Relaxed structures from a DFT study of the reaction CH3CHCH2* → CH2CHCH2* + H* on Rh(111) precovered with 4.0 CH3C per nm²

They can include metastable forms and reference structures, such as a clean host or a free molecule. Learned potentials proposed many of the starting structures, and made any amorphous part.

A slab (C8H12Rh64), relaxed in rev-vdW-DF2 with the first 32 atoms held:
84
Lattice="10.7803 0 0 -5.3901 9.336 0 0 0 25" pbc="T T F"
Rh 0 1.556 6
Rh 2.695 1.556 6
Rh 5.39 1.556 6
Rh 8.085 1.556 6
Rh -1.347 3.89 6
Rh 1.347 3.89 6
Rh 4.043 3.89 6
Rh 6.738 3.89 6
Rh -2.695 6.224 6
Rh 0 6.224 6
Rh 2.695 6.224 6
Rh 5.39 6.224 6
Rh -4.043 8.558 6
Rh -1.348 8.558 6
Rh 1.348 8.558 6
Rh 4.043 8.558 6
Rh 1.347 0.778 8.2
Rh 4.043 0.778 8.2
Rh 6.738 0.778 8.2
Rh 9.433 0.778 8.2
Rh 0 3.112 8.2
Rh 2.695 3.112 8.2
Rh 5.39 3.112 8.2
Rh 8.085 3.112 8.2
Rh -1.347 5.446 8.2
Rh 1.347 5.446 8.2
Rh 4.043 5.446 8.2
Rh 6.738 5.446 8.2
Rh -2.695 7.78 8.2
Rh 0 7.78 8.2
Rh 2.695 7.78 8.2
Rh 5.39 7.78 8.2
Rh -0.001 0.011 10.381
Rh 2.686 0 10.356
Rh 5.389 0.004 10.387
Rh 8.086 0.005 10.359
Rh 1.34 2.327 10.362
Rh 4.053 2.322 10.358
Rh 6.742 2.326 10.358
Rh 9.429 2.328 10.369
Rh -2.695 4.675 10.354
Rh -0.011 4.67 10.353
Rh 2.687 4.673 10.364
Rh 5.393 4.681 10.364
Rh -4.035 6.999 10.363
Rh -1.347 7 10.383
Rh 1.34 7.01 10.377
Rh 4.037 7.008 10.357
Rh -0.003 1.6 12.532
Rh 5.373 1.634 12.527
Rh 1.336 3.912 12.537
Rh 4.03 3.89 12.535
Rh 2.73 6.173 12.537
Rh 5.354 6.268 12.536
Rh 2.688 1.59 12.619
Rh 8.074 1.551 12.615
Rh -1.317 3.88 12.61
Rh 6.697 3.868 12.611
Rh -2.725 6.213 12.618
Rh 0.035 6.253 12.641
Rh -4.053 8.548 12.626
Rh 4.051 8.541 12.624
Rh -1.344 8.562 12.724
Rh 1.336 8.557 12.719
C 8.072 4.633 13.807
C 8.157 0.039 13.879
C 2.623 0.062 13.876
C -0.003 7.729 13.959
C 8.054 4.601 15.3
C 8.286 0.137 15.361
C 2.493 0.151 15.358
C 0 7.596 15.44
H 1.58 0.706 15.63
H 9.194 0.702 15.628
H 7.928 3.566 15.661
H -1.78 4.992 15.709
H 7.219 5.208 15.691
H 3.358 0.68 15.794
H 7.413 0.656 15.795
H 0.872 7.01 15.776
H -0.913 7.085 15.787
H -2.956 8.481 15.808
H 2.967 8.47 15.816
H 0.039 8.586 15.926
